Relaxed crystal structures

Pb2TeI2 (P-3m1), relaxed in r2SCAN+rVV10:
{"group": "P-3m1", "cell": {"a": 4.573, "c": 10.831}, "sites": [["Pb", "2d", "1/3", "2/3", 0.1746], ["Te", "1a", 0, 0, 0], ["I", "2d", "1/3", "2/3", 0.6524]]}

Li4TeI2 (P-3m1), relaxed in r2SCAN+rVV10:
{"group": "P-3m1", "cell": {"a": 4.58, "c": 10.759}, "sites": [["Te", "1a", 0, 0, 0], ["Li", "2d", "1/3", "2/3", 0.0835], ["Li", "2c", 0, 0, 0.2674], ["I", "2d", "1/3", "2/3", 0.3388]]}

K4TeI2 (P-3m1), relaxed in r2SCAN+rVV10:
{"group": "P-3m1", "cell": {"a": 5.815, "c": 11.813}, "sites": [["Te", "1a", 0, 0, 0], ["K", "2d", "1/3", "2/3", 0.0821], ["K", "2c", 0, 0, 0.3108], ["I", "2d", "1/3", "2/3", 0.3665]]}

Li12Te5I2 (R-3m), relaxed in r2SCAN+rVV10:
{"group": "R-3m", "cell": {"a": 4.587, "c": 77.078}, "sites": [["Te", "3a", 0, 0, 0], ["Te", "6c", 0, 0, 0.3819], ["Te", "6c", 0, 0, 0.2362], ["I", "6c", 0, 0, 0.1442], ["Li", "6c", 0, 0, 0.3454], ["Li", "6c", 0, 0, 0.0364], ["Li", "6c", 0, 0, 0.2726], ["Li", "6c", 0, 0, 0.4182], ["Li", "6c", 0, 0, 0.1085], ["Li", "6c", 0, 0, 0.1988]]}

Li3TeI (P-3m1), relaxed in r2SCAN+rVV10:
{"group": "P-3m1", "cell": {"a": 4.601, "c": 29.047}, "sites": [["Te", "2d", "1/3", "2/3", 0.0642], ["Te", "2c", 0, 0, 0.1942], ["I", "2d", "2/3", "1/3", 0.3217], ["I", "2d", "1/3", "2/3", 0.4405], ["Li", "2d", "2/3", "1/3", 0.0324], ["Li", "2c", 0, 0, 0.0971], ["Li", "2d", "1/3", "2/3", 0.1601], ["Li", "2d", "2/3", "1/3", 0.2174], ["Li", "2d", "1/3", "2/3", 0.3422], ["Li", "2d", "2/3", "1/3", 0.4194]]}

Li5TeI3 (P-3m1), relaxed in r2SCAN+rVV10:
{"group": "P-3m1", "cell": {"a": 4.579, "c": 28.466}, "sites": [["Te", "2d", "1/3", "2/3", 0.0672], ["I", "2c", 0, 0, 0.194], ["I", "2d", "2/3", "1/3", 0.3161], ["I", "2d", "1/3", "2/3", 0.439], ["Li", "2d", "2/3", "1/3", 0.0313], ["Li", "2c", 0, 0, 0.0954], ["Li", "2d", "2/3", "1/3", 0.17], ["Li", "2d", "1/3", "2/3", 0.3399], ["Li", "2d", "2/3", "1/3", 0.4155]]}
